Relaxed structures from a DFT study of these cases:
- a 2-atom Ta cluster on bare TiN(111), ending in Ti
- a single Ta adatom on bare TiN(111), ending in Ti
- a 3-atom Ta cluster on bare TiN(111), ending in Ti
- a 4-atom Ta cluster on bare TiN(111), ending in Ti
- a 5-atom Ta cluster on bare TiN(111), ending in Ti
- a 6-atom Ta cluster on bare TiN(111), ending in Ti

They can include metastable forms and reference structures, such as a clean host or a free molecule. Learned potentials proposed many of the starting structures, and made any amorphous part.

A slab (N36O12Ta5Ti48, net moment 1.3 μB), relaxed in RPBE with the first 48 atoms held:
101
Lattice="10.3475 0 0 -5.1737 8.9612 0 0 0 26.7" pbc="T T F"
O 1.725 0 2
O 6.898 0 2
O -0.862 1.494 2
O 4.311 1.494 2
O 1.725 2.987 2
O 6.898 2.987 2
O -0.862 4.481 2
O 4.311 4.481 2
O -3.449 5.974 2
O 1.725 5.974 2
O -0.862 7.468 2
O 4.311 7.468 2
Ti 3.449 0 2.95
Ti 8.623 0 2.95
Ti 0.862 1.494 2.95
Ti 6.036 1.494 2.95
Ti -1.725 2.987 2.95
Ti 3.449 2.987 2.95
Ti 0.862 4.481 2.95
Ti 6.036 4.481 2.95
Ti -1.725 5.974 2.95
Ti 3.449 5.974 2.95
Ti -4.312 7.468 2.95
Ti 0.862 7.468 2.95
N 0 0 4.17
N 5.174 0 4.17
N 2.587 1.494 4.17
N 7.761 1.494 4.17
N 0 2.987 4.17
N 5.174 2.987 4.17
N -2.587 4.481 4.17
N 2.587 4.481 4.17
N 0 5.974 4.17
N 5.174 5.974 4.17
N -2.587 7.468 4.17
N 2.587 7.468 4.17
Ti 1.725 0 5.389
Ti 6.898 0 5.389
Ti -0.862 1.494 5.389
Ti 4.311 1.494 5.389
Ti 1.725 2.987 5.389
Ti 6.898 2.987 5.389
Ti -0.862 4.481 5.389
Ti 4.311 4.481 5.389
Ti -3.449 5.974 5.389
Ti 1.725 5.974 5.389
Ti -0.862 7.468 5.389
Ti 4.311 7.468 5.389
N -1.724 5.974 6.642
N 3.459 0.009 6.656
N 0.87 1.487 6.663
N 6.044 1.501 6.663
N -1.715 2.978 6.656
N 3.452 2.996 6.666
N 0.864 4.473 6.658
N 6.026 4.482 6.65
N 3.432 5.974 6.667
N 0.864 7.476 6.658
N 6.026 7.466 6.65
N 3.452 8.953 6.666
Ti 0.003 0 7.93
Ti 5.2 0.019 7.921
Ti 2.601 1.51 7.923
Ti 7.775 1.478 7.923
Ti 0.026 2.968 7.921
Ti 5.176 2.988 7.931
Ti 2.567 4.478 7.942
Ti 7.751 4.469 7.867
Ti -0.001 5.974 7.892
Ti 5.147 5.974 7.913
Ti -2.597 7.479 7.867
Ti 2.567 7.471 7.942
N 1.725 0.004 9.135
N 6.899 2.984 9.135
N -0.86 4.478 9.114
N 6.884 5.974 9.103
N -0.86 7.47 9.114
N 6.906 0.008 9.212
N -0.839 1.466 9.185
N 4.335 1.522 9.185
N 1.732 2.979 9.212
N 4.303 4.486 9.167
N 1.706 5.974 9.173
N 4.303 7.462 9.167
Ti 8.607 3.009 10.227
Ti -1.741 8.94 10.227
Ti 0.888 1.47 10.324
Ti 6.062 1.518 10.324
Ti 3.465 3.01 10.327
Ti 0.811 4.525 10.347
Ti 6.072 4.512 10.344
Ti -1.736 5.974 10.296
Ti 3.466 5.974 10.33
Ti -4.276 7.437 10.344
Ti 0.811 7.423 10.347
Ti 3.464 8.939 10.327
Ta -2.378 4.317 12.523
Ta -2.377 7.632 12.523
Ta -0.263 5.974 12.611
Ta 5.563 5.975 12.601
Ta -2.81 5.975 14.37

A slab (N36O12Ta6Ti48), relaxed in PBEsol with the first 48 atoms held:
102
Lattice="10.3475 0 0 -5.1737 8.9612 0 0 0 26.7" pbc="T T F"
O 1.725 0 2
O 6.898 0 2
O -0.862 1.494 2
O 4.311 1.494 2
O 1.725 2.987 2
O 6.898 2.987 2
O -0.862 4.481 2
O 4.311 4.481 2
O -3.449 5.974 2
O 1.725 5.974 2
O -0.862 7.468 2
O 4.311 7.468 2
Ti 3.449 0 2.95
Ti 8.623 0 2.95
Ti 0.862 1.494 2.95
Ti 6.036 1.494 2.95
Ti -1.725 2.987 2.95
Ti 3.449 2.987 2.95
Ti 0.862 4.481 2.95
Ti 6.036 4.481 2.95
Ti -1.725 5.974 2.95
Ti 3.449 5.974 2.95
Ti -4.312 7.468 2.95
Ti 0.862 7.468 2.95
N 0 0 4.17
N 5.174 0 4.17
N 2.587 1.494 4.17
N 7.761 1.494 4.17
N 0 2.987 4.17
N 5.174 2.987 4.17
N -2.587 4.481 4.17
N 2.587 4.481 4.17
N 0 5.974 4.17
N 5.174 5.974 4.17
N -2.587 7.468 4.17
N 2.587 7.468 4.17
Ti 1.725 0 5.389
Ti 6.898 0 5.389
Ti -0.862 1.494 5.389
Ti 4.311 1.494 5.389
Ti 1.725 2.987 5.389
Ti 6.898 2.987 5.389
Ti -0.862 4.481 5.389
Ti 4.311 4.481 5.389
Ti -3.449 5.974 5.389
Ti 1.725 5.974 5.389
Ti -0.862 7.468 5.389
Ti 4.311 7.468 5.389
N 3.455 0.008 6.596
N 8.61 0.011 6.622
N 0.862 1.499 6.606
N 6.045 1.505 6.62
N -1.72 2.98 6.629
N 3.47 3.002 6.614
N 0.871 4.472 6.612
N 6.042 4.477 6.617
N -1.728 5.958 6.604
N 3.437 5.979 6.61
N 0.861 7.469 6.603
N 6.025 7.475 6.596
Ti 5.182 0.015 7.827
Ti 10.326 0.023 7.822
Ti 2.598 1.517 7.815
Ti 0.002 5.956 7.812
Ti 5.165 5.962 7.805
Ti -2.594 7.458 7.764
Ti 2.57 7.483 7.835
Ti 7.753 1.504 7.886
Ti 0.016 2.984 7.85
Ti 5.207 2.997 7.875
Ti 7.754 4.448 7.855
Ti 2.592 4.481 7.85
N 1.723 0.014 8.974
N 6.881 5.972 9.025
N -0.851 7.451 8.974
N 4.306 7.474 9.001
N 6.9 0.012 9.1
N 4.325 1.518 9.061
N 9.469 1.494 9.091
N 1.744 2.996 9.084
N -0.868 4.465 9.052
N 4.334 4.484 9.08
N 1.711 5.968 9.051
N 6.91 2.998 9.164
Ti -1.702 6.034 10.142
Ti 3.48 5.995 10.132
Ti -4.292 7.511 10.133
Ti -1.724 8.95 10.087
Ti 6.009 1.442 10.205
Ti 0.887 1.451 10.176
Ti -1.698 2.994 10.202
Ti 3.438 2.97 10.179
Ti 0.825 4.532 10.185
Ti 6.018 4.598 10.242
Ti 0.826 7.443 10.18
Ti 3.521 8.904 10.259
Ta -0.226 5.963 12.316
Ta 4.849 6.447 12.269
Ta 2.513 0.937 12.365
Ta -0.329 8.517 12.421
Ta 0.124 0.005 12.49
Ta -2.8 7.175 12.489

A slab (N36O12Ta6Ti48), relaxed in PBEsol with the first 48 atoms held:
102
Lattice="10.3475 0 0 -5.1737 8.9612 0 0 0 26.7" pbc="T T F"
O 1.725 0 2
O 6.898 0 2
O -0.862 1.494 2
O 4.311 1.494 2
O 1.725 2.987 2
O 6.898 2.987 2
O -0.862 4.481 2
O 4.311 4.481 2
O -3.449 5.974 2
O 1.725 5.974 2
O -0.862 7.468 2
O 4.311 7.468 2
Ti 3.449 0 2.95
Ti 8.623 0 2.95
Ti 0.862 1.494 2.95
Ti 6.036 1.494 2.95
Ti -1.725 2.987 2.95
Ti 3.449 2.987 2.95
Ti 0.862 4.481 2.95
Ti 6.036 4.481 2.95
Ti -1.725 5.974 2.95
Ti 3.449 5.974 2.95
Ti -4.312 7.468 2.95
Ti 0.862 7.468 2.95
N 0 0 4.17
N 5.174 0 4.17
N 2.587 1.494 4.17
N 7.761 1.494 4.17
N 0 2.987 4.17
N 5.174 2.987 4.17
N -2.587 4.481 4.17
N 2.587 4.481 4.17
N 0 5.974 4.17
N 5.174 5.974 4.17
N -2.587 7.468 4.17
N 2.587 7.468 4.17
Ti 1.725 0 5.389
Ti 6.898 0 5.389
Ti -0.862 1.494 5.389
Ti 4.311 1.494 5.389
Ti 1.725 2.987 5.389
Ti 6.898 2.987 5.389
Ti -0.862 4.481 5.389
Ti 4.311 4.481 5.389
Ti -3.449 5.974 5.389
Ti 1.725 5.974 5.389
Ti -0.862 7.468 5.389
Ti 4.311 7.468 5.389
N 3.451 0.012 6.609
N 8.616 0.006 6.605
N 0.878 1.497 6.613
N 6.044 1.506 6.618
N -1.71 2.984 6.617
N 3.462 2.991 6.625
N 0.867 4.479 6.608
N 6.037 4.478 6.612
N -1.729 5.969 6.602
N 3.436 5.972 6.612
N 0.855 7.48 6.605
N 6.032 7.464 6.598
Ti 0.008 0.015 7.806
Ti 7.757 4.457 7.833
Ti -0.006 5.985 7.804
Ti 5.147 5.958 7.814
Ti -2.596 7.473 7.79
Ti 2.553 7.465 7.829
Ti 5.179 0.032 7.853
Ti 2.604 1.513 7.86
Ti 7.769 1.513 7.852
Ti 0.028 2.965 7.851
Ti 5.193 2.983 7.865
Ti 2.59 4.475 7.855
N -0.864 4.472 9.009
N -3.436 5.97 8.999
N 1.739 5.992 9.044
N -0.851 7.498 8.99
N 4.293 7.461 8.971
N -3.466 8.959 9.019
N 6.854 0.006 9.077
N -0.836 1.525 9.08
N 4.323 1.51 9.114
N 1.753 2.943 9.112
N 6.924 2.986 9.113
N 4.307 4.488 9.076
Ti 3.46 8.958 10.047
Ti 0.861 4.508 10.072
Ti -1.677 6.017 10.148
Ti 6.005 7.425 10.134
Ti 0.846 1.411 10.23
Ti 6.044 1.493 10.19
Ti 3.465 3.016 10.191
Ti -1.699 3.061 10.223
Ti 6.061 4.55 10.18
Ti 0.812 7.419 10.23
Ti -1.746 8.914 10.155
Ti 3.51 6.036 10.251
Ta 4.397 8.295 12.235
Ta 0.086 5.43 12.254
Ta -2.654 5.429 12.465
Ta 5.175 5.867 12.461
Ta -0.756 7.763 12.482
Ta -3.283 8.094 12.465

A slab (N36O12Ta6Ti48), relaxed in PBEsol with the first 48 atoms held:
102
Lattice="10.3475 0 0 -5.1737 8.9612 0 0 0 26.7" pbc="T T F"
O 1.725 0 2
O 6.898 0 2
O -0.862 1.494 2
O 4.311 1.494 2
O 1.725 2.987 2
O 6.898 2.987 2
O -0.862 4.481 2
O 4.311 4.481 2
O -3.449 5.974 2
O 1.725 5.974 2
O -0.862 7.468 2
O 4.311 7.468 2
Ti 3.449 0 2.95
Ti 8.623 0 2.95
Ti 0.862 1.494 2.95
Ti 6.036 1.494 2.95
Ti -1.725 2.987 2.95
Ti 3.449 2.987 2.95
Ti 0.862 4.481 2.95
Ti 6.036 4.481 2.95
Ti -1.725 5.974 2.95
Ti 3.449 5.974 2.95
Ti -4.312 7.468 2.95
Ti 0.862 7.468 2.95
N 0 0 4.17
N 5.174 0 4.17
N 2.587 1.494 4.17
N 7.761 1.494 4.17
N 0 2.987 4.17
N 5.174 2.987 4.17
N -2.587 4.481 4.17
N 2.587 4.481 4.17
N 0 5.974 4.17
N 5.174 5.974 4.17
N -2.587 7.468 4.17
N 2.587 7.468 4.17
Ti 1.725 0 5.389
Ti 6.898 0 5.389
Ti -0.862 1.494 5.389
Ti 4.311 1.494 5.389
Ti 1.725 2.987 5.389
Ti 6.898 2.987 5.389
Ti -0.862 4.481 5.389
Ti 4.311 4.481 5.389
Ti -3.449 5.974 5.389
Ti 1.725 5.974 5.389
Ti -0.862 7.468 5.389
Ti 4.311 7.468 5.389
N 8.629 0.008 6.63
N 0.859 1.477 6.622
N 6.041 1.504 6.61
N 3.453 2.975 6.608
N 8.621 2.986 6.606
N 0.863 4.468 6.596
N 6.017 4.492 6.614
N -1.734 5.975 6.595
N 3.452 5.981 6.617
N 0.881 7.471 6.604
N 6.022 7.469 6.62
N -1.725 8.958 6.602
Ti 5.189 0.01 7.806
Ti 2.581 1.466 7.834
Ti 7.756 1.513 7.849
Ti -0.009 2.958 7.823
Ti 5.175 2.988 7.847
Ti 2.605 4.479 7.803
Ti 7.738 4.482 7.819
Ti 0.012 5.973 7.765
Ti -2.605 7.466 7.832
Ti 5.151 5.997 7.874
Ti 2.622 7.476 7.858
Ti 5.169 8.953 7.885
N 4.328 1.483 9.043
N 1.725 2.979 8.993
N -0.867 4.471 8.972
N 1.739 5.958 9.019
N -0.859 7.486 8.968
N 1.742 8.955 9.039
N -0.852 1.481 9.093
N 6.887 3.002 9.082
N 4.303 4.501 9.071
N 6.869 5.978 9.06
N -3.454 8.957 9.102
N 4.298 7.472 9.159
Ti 3.427 3.004 10.115
Ti 0.82 4.472 10.134
Ti -1.712 5.978 10.08
Ti 0.794 7.452 10.138
Ti 8.602 0.018 10.206
Ti 6.025 1.43 10.174
Ti -1.691 3.029 10.177
Ti 6.057 4.481 10.172
Ti 3.359 5.899 10.243
Ti -4.262 7.473 10.201
Ti -1.67 8.946 10.178
Ti 0.887 1.588 10.257
Ta 2.377 3.883 12.251
Ta 0.248 8.808 12.312
Ta -1.999 4.702 12.362
Ta -1.884 7.402 12.402
Ta -0.042 3.09 12.506
Ta 0.469 5.924 12.48

A slab (N36O12Ta6Ti48), relaxed in PBEsol with the first 48 atoms held:
102
Lattice="10.3475 0 0 -5.1737 8.9612 0 0 0 26.7" pbc="T T F"
O 1.725 0 2
O 6.898 0 2
O -0.862 1.494 2
O 4.311 1.494 2
O 1.725 2.987 2
O 6.898 2.987 2
O -0.862 4.481 2
O 4.311 4.481 2
O -3.449 5.974 2
O 1.725 5.974 2
O -0.862 7.468 2
O 4.311 7.468 2
Ti 3.449 0 2.95
Ti 8.623 0 2.95
Ti 0.862 1.494 2.95
Ti 6.036 1.494 2.95
Ti -1.725 2.987 2.95
Ti 3.449 2.987 2.95
Ti 0.862 4.481 2.95
Ti 6.036 4.481 2.95
Ti -1.725 5.974 2.95
Ti 3.449 5.974 2.95
Ti -4.312 7.468 2.95
Ti 0.862 7.468 2.95
N 0 0 4.17
N 5.174 0 4.17
N 2.587 1.494 4.17
N 7.761 1.494 4.17
N 0 2.987 4.17
N 5.174 2.987 4.17
N -2.587 4.481 4.17
N 2.587 4.481 4.17
N 0 5.974 4.17
N 5.174 5.974 4.17
N -2.587 7.468 4.17
N 2.587 7.468 4.17
Ti 1.725 0 5.389
Ti 6.898 0 5.389
Ti -0.862 1.494 5.389
Ti 4.311 1.494 5.389
Ti 1.725 2.987 5.389
Ti 6.898 2.987 5.389
Ti -0.862 4.481 5.389
Ti 4.311 4.481 5.389
Ti -3.449 5.974 5.389
Ti 1.725 5.974 5.389
Ti -0.862 7.468 5.389
Ti 4.311 7.468 5.389
N 3.454 0.007 6.595
N 8.609 0.011 6.622
N 0.862 1.496 6.606
N 6.043 1.504 6.62
N 3.468 2.998 6.613
N 8.626 2.978 6.63
N 0.868 4.471 6.61
N 6.041 4.474 6.617
N -1.731 5.956 6.604
N 3.436 5.977 6.608
N 0.859 7.469 6.602
N 6.024 7.474 6.596
Ti 5.18 0.017 7.833
Ti 10.326 0.024 7.823
Ti 2.598 1.514 7.818
Ti 0.019 2.983 7.849
Ti 2.587 4.48 7.847
Ti 0 5.956 7.808
Ti 5.163 5.959 7.805
Ti -2.595 7.458 7.766
Ti 2.566 7.487 7.833
Ti 7.755 1.501 7.885
Ti 5.205 2.995 7.874
Ti 7.75 4.446 7.859
N 1.718 0.008 8.971
N -0.876 4.468 9.041
N 1.706 5.964 9.043
N 6.876 5.969 9.02
N -0.849 7.454 8.968
N 4.304 7.471 8.993
N 6.896 0.006 9.101
N 4.328 1.516 9.06
N 9.468 1.491 9.092
N 1.742 2.989 9.082
N 4.333 4.477 9.071
N 6.908 2.997 9.158
Ti -1.706 6.04 10.14
Ti 3.474 5.983 10.114
Ti -4.299 7.508 10.136
Ti -1.729 8.948 10.078
Ti 0.881 1.442 10.176
Ti 6.015 1.447 10.201
Ti -1.7 2.992 10.206
Ti 3.438 2.967 10.172
Ti 0.812 4.518 10.174
Ti 6.014 4.593 10.243
Ti 0.822 7.426 10.179
Ti 3.517 8.89 10.258
Ta -0.257 5.843 12.316
Ta 4.754 6.456 12.25
Ta 2.481 0.873 12.359
Ta -0.408 8.389 12.403
Ta -2.868 7.093 12.482
Ta -5.072 8.947 12.506

A slab (N36O12Ta6Ti48), relaxed in PBEsol with the first 48 atoms held:
102
Lattice="10.3475 0 0 -5.1737 8.9612 0 0 0 26.7" pbc="T T F"
O 1.725 0 2
O 6.898 0 2
O -0.862 1.494 2
O 4.311 1.494 2
O 1.725 2.987 2
O 6.898 2.987 2
O -0.862 4.481 2
O 4.311 4.481 2
O -3.449 5.974 2
O 1.725 5.974 2
O -0.862 7.468 2
O 4.311 7.468 2
Ti 3.449 0 2.95
Ti 8.623 0 2.95
Ti 0.862 1.494 2.95
Ti 6.036 1.494 2.95
Ti -1.725 2.987 2.95
Ti 3.449 2.987 2.95
Ti 0.862 4.481 2.95
Ti 6.036 4.481 2.95
Ti -1.725 5.974 2.95
Ti 3.449 5.974 2.95
Ti -4.312 7.468 2.95
Ti 0.862 7.468 2.95
N 0 0 4.17
N 5.174 0 4.17
N 2.587 1.494 4.17
N 7.761 1.494 4.17
N 0 2.987 4.17
N 5.174 2.987 4.17
N -2.587 4.481 4.17
N 2.587 4.481 4.17
N 0 5.974 4.17
N 5.174 5.974 4.17
N -2.587 7.468 4.17
N 2.587 7.468 4.17
Ti 1.725 0 5.389
Ti 6.898 0 5.389
Ti -0.862 1.494 5.389
Ti 4.311 1.494 5.389
Ti 1.725 2.987 5.389
Ti 6.898 2.987 5.389
Ti -0.862 4.481 5.389
Ti 4.311 4.481 5.389
Ti -3.449 5.974 5.389
Ti 1.725 5.974 5.389
Ti -0.862 7.468 5.389
Ti 4.311 7.468 5.389
N 3.446 0.004 6.608
N 0.849 1.491 6.616
N 6.034 1.497 6.602
N -1.727 2.992 6.609
N 3.44 2.983 6.605
N 0.854 4.473 6.614
N 6.044 4.487 6.605
N -1.716 5.985 6.616
N 3.454 5.965 6.609
N -4.301 7.472 6.614
N 0.868 7.467 6.61
N 3.447 8.956 6.61
Ti 5.173 0.011 7.817
Ti 2.559 1.488 7.842
Ti 7.751 1.5 7.818
Ti 5.171 2.992 7.81
Ti -2.568 4.502 7.842
Ti 2.564 4.475 7.832
Ti 0.02 5.976 7.845
Ti 5.19 5.991 7.831
Ti 2.602 7.441 7.826
Ti 5.161 8.945 7.845
Ti -0.015 2.988 7.854
Ti -2.58 7.481 7.853
N 6.88 0.031 9.02
N 4.334 1.501 9.018
N 9.479 1.49 9.033
N 6.881 2.971 9.018
N 4.306 4.49 8.975
N -0.856 7.471 9.032
N 1.718 0 9.086
N 1.691 2.978 9.069
N -0.859 4.486 9.085
N -3.425 5.999 9.068
N 1.735 5.95 9.09
N 4.326 7.446 9.09
Ti 8.573 0.039 10.111
Ti 3.462 2.981 10.119
Ti 6.035 4.467 10.118
Ti 3.471 5.936 10.133
Ti 0.854 7.531 10.111
Ti 3.53 0.035 10.188
Ti 0.86 1.477 10.18
Ti 8.553 2.936 10.188
Ti 0.859 4.47 10.175
Ti -1.709 5.968 10.18
Ti -4.3 7.466 10.175
Ti 5.992 1.571 10.383
Ta 8.002 1.142 12.363
Ta 3.411 1.498 12.399
Ta 7.346 3.769 12.399
Ta 4.644 3.909 12.352
Ta 0.182 8.577 12.363
Ta 5.795 1.912 13.542

A slab (N36O12Ta6Ti48, net moment 1.4 μB), relaxed in r2SCAN+rVV10 with the first 48 atoms held:
102
Lattice="10.3475 0 0 -5.1737 8.9612 0 0 0 26.7" pbc="T T F"
O 1.725 0 2
O 6.898 0 2
O -0.862 1.494 2
O 4.311 1.494 2
O 1.725 2.987 2
O 6.898 2.987 2
O -0.862 4.481 2
O 4.311 4.481 2
O -3.449 5.974 2
O 1.725 5.974 2
O -0.862 7.468 2
O 4.311 7.468 2
Ti 3.449 0 2.95
Ti 8.623 0 2.95
Ti 0.862 1.494 2.95
Ti 6.036 1.494 2.95
Ti -1.725 2.987 2.95
Ti 3.449 2.987 2.95
Ti 0.862 4.481 2.95
Ti 6.036 4.481 2.95
Ti -1.725 5.974 2.95
Ti 3.449 5.974 2.95
Ti -4.312 7.468 2.95
Ti 0.862 7.468 2.95
N 0 0 4.17
N 5.174 0 4.17
N 2.587 1.494 4.17
N 7.761 1.494 4.17
N 0 2.987 4.17
N 5.174 2.987 4.17
N -2.587 4.481 4.17
N 2.587 4.481 4.17
N 0 5.974 4.17
N 5.174 5.974 4.17
N -2.587 7.468 4.17
N 2.587 7.468 4.17
Ti 1.725 0 5.389
Ti 6.898 0 5.389
Ti -0.862 1.494 5.389
Ti 4.311 1.494 5.389
Ti 1.725 2.987 5.389
Ti 6.898 2.987 5.389
Ti -0.862 4.481 5.389
Ti 4.311 4.481 5.389
Ti -3.449 5.974 5.389
Ti 1.725 5.974 5.389
Ti -0.862 7.468 5.389
Ti 4.311 7.468 5.389
N 8.629 0.007 6.643
N 0.86 1.478 6.633
N 6.04 1.502 6.622
N 3.452 2.975 6.62
N 8.622 2.985 6.618
N 0.863 4.469 6.609
N 6.019 4.491 6.626
N -1.731 5.975 6.609
N 3.451 5.981 6.63
N 0.88 7.471 6.618
N 6.026 7.469 6.633
N -1.723 8.959 6.615
Ti 5.19 0.008 7.837
Ti -0.008 2.958 7.846
Ti 2.605 4.481 7.826
Ti 7.74 4.481 7.839
Ti 0.015 5.973 7.79
Ti 2.58 1.467 7.854
Ti 7.752 1.511 7.868
Ti 5.173 2.988 7.867
Ti 5.154 5.998 7.897
Ti -2.599 7.465 7.854
Ti 2.622 7.478 7.882
Ti 5.171 8.954 7.91
N 1.724 2.979 9.014
N -0.868 4.47 9.001
N 1.74 5.959 9.049
N -0.854 7.484 9.002
N 6.917 -0.001 9.07
N -0.852 1.48 9.111
N 4.33 1.482 9.063
N 6.887 3.006 9.093
N 4.301 4.501 9.089
N 6.874 5.977 9.086
N -3.454 8.954 9.116
N 4.298 7.474 9.173
Ti -1.711 5.976 10.137
Ti 6.029 1.448 10.222
Ti -1.698 3.021 10.223
Ti 3.427 3 10.16
Ti 0.821 4.47 10.189
Ti 6.051 4.481 10.228
Ti 0.802 7.453 10.203
Ti -1.68 8.949 10.235
Ti 8.609 0.019 10.257
Ti 0.891 1.582 10.317
Ti 3.369 5.901 10.296
Ti -4.263 7.472 10.255
Ta 2.365 3.834 12.305
Ta -2.058 4.667 12.416
Ta 0.185 8.801 12.395
Ta 0.422 5.933 12.548
Ta -1.965 7.399 12.475
Ta -0.073 3.099 12.579

A slab (N36O12Ta6Ti48), relaxed in RPBE with the first 48 atoms held:
102
Lattice="10.3475 0 0 -5.1737 8.9612 0 0 0 26.7" pbc="T T F"
O 1.725 0 2
O 6.898 0 2
O -0.862 1.494 2
O 4.311 1.494 2
O 1.725 2.987 2
O 6.898 2.987 2
O -0.862 4.481 2
O 4.311 4.481 2
O -3.449 5.974 2
O 1.725 5.974 2
O -0.862 7.468 2
O 4.311 7.468 2
Ti 3.449 0 2.95
Ti 8.623 0 2.95
Ti 0.862 1.494 2.95
Ti 6.036 1.494 2.95
Ti -1.725 2.987 2.95
Ti 3.449 2.987 2.95
Ti 0.862 4.481 2.95
Ti 6.036 4.481 2.95
Ti -1.725 5.974 2.95
Ti 3.449 5.974 2.95
Ti -4.312 7.468 2.95
Ti 0.862 7.468 2.95
N 0 0 4.17
N 5.174 0 4.17
N 2.587 1.494 4.17
N 7.761 1.494 4.17
N 0 2.987 4.17
N 5.174 2.987 4.17
N -2.587 4.481 4.17
N 2.587 4.481 4.17
N 0 5.974 4.17
N 5.174 5.974 4.17
N -2.587 7.468 4.17
N 2.587 7.468 4.17
Ti 1.725 0 5.389
Ti 6.898 0 5.389
Ti -0.862 1.494 5.389
Ti 4.311 1.494 5.389
Ti 1.725 2.987 5.389
Ti 6.898 2.987 5.389
Ti -0.862 4.481 5.389
Ti 4.311 4.481 5.389
Ti -3.449 5.974 5.389
Ti 1.725 5.974 5.389
Ti -0.862 7.468 5.389
Ti 4.311 7.468 5.389
N 0.863 4.47 6.646
N -1.73 5.975 6.645
N -1.723 8.958 6.649
N 8.628 0.006 6.676
N 0.859 1.479 6.667
N 6.04 1.502 6.655
N 3.451 2.977 6.654
N 8.622 2.986 6.653
N 6.021 4.492 6.659
N 3.45 5.981 6.664
N 0.879 7.469 6.653
N 6.026 7.469 6.665
Ti 5.188 0.006 7.893
Ti 2.581 1.469 7.904
Ti 7.756 1.51 7.92
Ti -0.009 2.961 7.902
Ti 5.174 2.989 7.915
Ti 2.605 4.481 7.887
Ti 7.742 4.482 7.896
Ti 0.015 5.972 7.851
Ti 5.157 5.996 7.947
Ti -2.601 7.465 7.911
Ti 2.619 7.476 7.938
Ti 5.168 8.953 7.961
N 4.328 1.483 9.135
N 1.726 2.979 9.1
N -0.865 4.472 9.089
N 1.736 5.961 9.136
N -0.854 7.484 9.087
N 1.742 8.959 9.147
N -0.852 1.479 9.19
N 6.888 3.004 9.171
N 4.302 4.5 9.166
N 6.874 5.977 9.163
N -3.454 8.955 9.194
N 4.299 7.473 9.251
Ti -1.714 5.978 10.238
Ti 8.608 0.018 10.35
Ti 6.029 1.449 10.311
Ti -1.699 3.02 10.318
Ti 3.434 2.996 10.253
Ti 0.827 4.467 10.295
Ti 6.047 4.481 10.314
Ti -4.268 7.472 10.346
Ti 0.804 7.459 10.312
Ti -1.679 8.955 10.327
Ti 0.891 1.571 10.402
Ti 3.373 5.907 10.389
Ta 2.392 3.882 12.458
Ta 0.186 8.855 12.516
Ta -2.089 4.66 12.558
Ta -1.983 7.418 12.606
Ta -0.067 3.062 12.723
Ta 0.405 5.918 12.697

A slab (N36O12Ta6Ti48), relaxed in r2SCAN+rVV10 with the first 48 atoms held:
102
Lattice="10.3475 0 0 -5.1737 8.9612 0 0 0 26.7" pbc="T T F"
O 1.725 0 2
O 6.898 0 2
O -0.862 1.494 2
O 4.311 1.494 2
O 1.725 2.987 2
O 6.898 2.987 2
O -0.862 4.481 2
O 4.311 4.481 2
O -3.449 5.974 2
O 1.725 5.974 2
O -0.862 7.468 2
O 4.311 7.468 2
Ti 3.449 0 2.95
Ti 8.623 0 2.95
Ti 0.862 1.494 2.95
Ti 6.036 1.494 2.95
Ti -1.725 2.987 2.95
Ti 3.449 2.987 2.95
Ti 0.862 4.481 2.95
Ti 6.036 4.481 2.95
Ti -1.725 5.974 2.95
Ti 3.449 5.974 2.95
Ti -4.312 7.468 2.95
Ti 0.862 7.468 2.95
N 0 0 4.17
N 5.174 0 4.17
N 2.587 1.494 4.17
N 7.761 1.494 4.17
N 0 2.987 4.17
N 5.174 2.987 4.17
N -2.587 4.481 4.17
N 2.587 4.481 4.17
N 0 5.974 4.17
N 5.174 5.974 4.17
N -2.587 7.468 4.17
N 2.587 7.468 4.17
Ti 1.725 0 5.389
Ti 6.898 0 5.389
Ti -0.862 1.494 5.389
Ti 4.311 1.494 5.389
Ti 1.725 2.987 5.389
Ti 6.898 2.987 5.389
Ti -0.862 4.481 5.389
Ti 4.311 4.481 5.389
Ti -3.449 5.974 5.389
Ti 1.725 5.974 5.389
Ti -0.862 7.468 5.389
Ti 4.311 7.468 5.389
N 3.446 0.005 6.622
N 0.849 1.491 6.628
N 6.033 1.499 6.614
N -1.728 2.992 6.621
N 3.441 2.982 6.618
N 0.855 4.473 6.627
N 6.045 4.485 6.618
N -1.715 5.984 6.628
N 3.454 5.965 6.622
N -4.301 7.471 6.627
N 0.868 7.468 6.622
N 3.446 8.957 6.622
Ti 5.175 0.012 7.842
Ti 7.75 1.499 7.842
Ti 5.171 2.992 7.837
Ti 2.603 7.44 7.849
Ti 2.557 1.489 7.868
Ti -0.015 2.987 7.88
Ti -2.568 4.504 7.868
Ti 2.564 4.473 7.858
Ti 0.022 5.977 7.87
Ti 5.192 5.99 7.857
Ti -2.579 7.481 7.88
Ti 5.161 8.943 7.87
N 6.883 0.026 9.04
N 4.33 1.5 9.045
N 6.883 2.974 9.045
N 4.306 4.491 9
N 1.715 0.001 9.108
N 9.477 1.488 9.055
N 1.691 2.977 9.095
N -0.858 4.489 9.108
N 1.736 5.948 9.108
N -3.424 5.998 9.095
N 4.328 7.445 9.108
N -0.853 7.472 9.055
Ti 3.526 0.029 10.242
Ti 8.572 0.035 10.158
Ti 0.853 1.476 10.238
Ti 8.56 2.935 10.242
Ti 3.461 2.984 10.177
Ti 0.858 4.468 10.235
Ti 6.033 4.469 10.177
Ti 3.47 5.939 10.184
Ti -1.705 5.973 10.238
Ti -4.298 7.466 10.235
Ti 0.858 7.529 10.158
Ti 5.99 1.574 10.444
Ta 8.02 1.134 12.422
Ta 4.643 3.908 12.424
Ta 0.181 8.557 12.422
Ta 3.401 1.488 12.465
Ta 7.359 3.772 12.465
Ta 5.799 1.904 13.605
